Relaxed crystal structures

Tl2GeTeO6 (R3), relaxed in r2SCAN+rVV10:
{"group": "R3", "cell": {"a": 5.097, "c": 21.83}, "sites": [["Tl", "3a", 0, 0, 0], ["Tl", "3a", 0, 0, 0.2436], ["Ge", "3a", 0, 0, 0.4551], ["Te", "3a", 0, 0, 0.7884], ["O", "9b", 0.0036, 0.6203, 0.1709], ["O", "9b", 0.0034, 0.3833, 0.0726]]}

Sr2LuTaO6 (R-3), relaxed in r2SCAN+rVV10:
{"group": "R-3", "cell": {"a": 5.822, "c": 14.063}, "sites": [["Sr", "6c", 0, 0, 0.2522], ["Lu", "3a", 0, 0, 0], ["Ta", "3b", 0, 0, 0.5], ["O", "18f", 0.1072, 0.3526, 0.086]]}

Ba2SrWO6 (R-3), relaxed in r2SCAN+rVV10:
{"group": "R-3", "cell": {"a": 6.105, "c": 14.574}, "sites": [["Ba", "6c", 0, 0, 0.2522], ["Sr", "3a", 0, 0, 0], ["W", "3b", 0, 0, 0.5], ["O", "18f", 0.1274, 0.377, 0.0906]]}

SrPb2WO6 (R3), relaxed in r2SCAN+rVV10:
{"group": "R3", "cell": {"a": 6.14, "c": 13.809}, "sites": [["Pb", "3a", 0, 0, 0.282], ["Pb", "3a", 0, 0, 0.7563], ["Sr", "3a", 0, 0, 0.0165], ["W", "3a", 0, 0, 0.5111], ["O", "9b", 0.1006, 0.4059, 0.0835], ["O", "9b", 0.8859, 0.6184, 0.9159]]}

SrPbHf2O6 (R3), relaxed in r2SCAN+rVV10:
{"group": "R3", "cell": {"a": 5.8, "c": 14.136}, "sites": [["Pb", "3a", 0, 0, 0.277], ["Sr", "3a", 0, 0, 0.7703], ["Hf", "3a", 0, 0, 0.0159], ["Hf", "3a", 0, 0, 0.5157], ["O", "9b", 0.108, 0.3416, 0.0925], ["O", "9b", 0.892, 0.6705, 0.9281]]}

SrHgHf2O6 (R32), relaxed in r2SCAN+rVV10:
{"group": "R32", "cell": {"a": 5.69, "c": 14.176}, "sites": [["Sr", "3a", 0, 0, 0], ["Hg", "3b", 0, 0, 0.5], ["Hf", "6c", 0, 0, 0.2518], ["O", "9d", 0.4296, 0, 0], ["O", "9e", 0.5984, 0, 0.5]]}

SrPbHf2O6 (Imm2), relaxed in r2SCAN+rVV10:
{"group": "Imm2", "cell": {"a": 5.788, "b": 8.12, "c": 5.824}, "sites": [["Sr", "2a", 0, 0, 0], ["Pb", "2b", 0, 0.5, 0.0258], ["Hf", "4d", 0, 0.2492, 0.5077], ["O", "2a", 0, 0, 0.428], ["O", "2b", 0, 0.5, 0.5743], ["O", "8e", 0.25, 0.2082, 0.7564]]}

SrYbHf2O6 (R3), relaxed in r2SCAN+rVV10:
{"group": "R3", "cell": {"a": 5.704, "c": 14.123}, "sites": [["Yb", "3a", 0, 0, 0.275], ["Sr", "3a", 0, 0, 0.7588], ["Hf", "3a", 0, 0, 0.0007], ["Hf", "3a", 0, 0, 0.503], ["O", "9b", 0.1035, 0.3455, 0.0761], ["O", "9b", 0.9301, 0.6722, 0.9123]]}

SrCdHf2O6 (R3), relaxed in r2SCAN+rVV10:
{"group": "R3", "cell": {"a": 5.663, "c": 14.165}, "sites": [["Cd", "3a", 0, 0, 0.275], ["Sr", "3a", 0, 0, 0.761], ["Hf", "3a", 0, 0, 0.0052], ["Hf", "3a", 0, 0, 0.5057], ["O", "9b", 0.1013, 0.3419, 0.0821], ["O", "9b", 0.9395, 0.6709, 0.9171]]}

SrHgHf2O6 (Imm2), relaxed in r2SCAN+rVV10:
{"group": "Imm2", "cell": {"a": 5.795, "b": 8.02, "c": 5.68}, "sites": [["Sr", "2a", 0, 0, 0], ["Hg", "2b", 0, 0.5, 0.0224], ["Hf", "4d", 0, 0.2473, 0.5111], ["O", "2a", 0, 0, 0.426], ["O", "2b", 0, 0.5, 0.6314], ["O", "8e", 0.2582, 0.196, 0.7529]]}

SrCdHf2O6 (R3), relaxed in r2SCAN+rVV10:
{"group": "R3", "cell": {"a": 5.569, "c": 15.366}, "sites": [["Sr", "3a", 0, 0, 0.364], ["Cd", "3a", 0, 0, 0.6319], ["Hf", "3a", 0, 0, 0.148], ["Hf", "3a", 0, 0, 0.843], ["O", "9b", 0.3152, 0.024, 0.2356], ["O", "9b", 0.6852, 0.9327, 0.7512]]}

SrCdHf2O6 (Imm2), relaxed in r2SCAN+rVV10:
{"group": "Imm2", "cell": {"a": 5.782, "b": 7.974, "c": 5.65}, "sites": [["Sr", "2a", 0, 0, 0], ["Cd", "2b", 0, 0.5, 0.0348], ["Hf", "4d", 0, 0.2491, 0.5116], ["O", "2a", 0, 0, 0.425], ["O", "2b", 0, 0.5, 0.639], ["O", "8e", 0.2622, 0.1931, 0.7467]]}
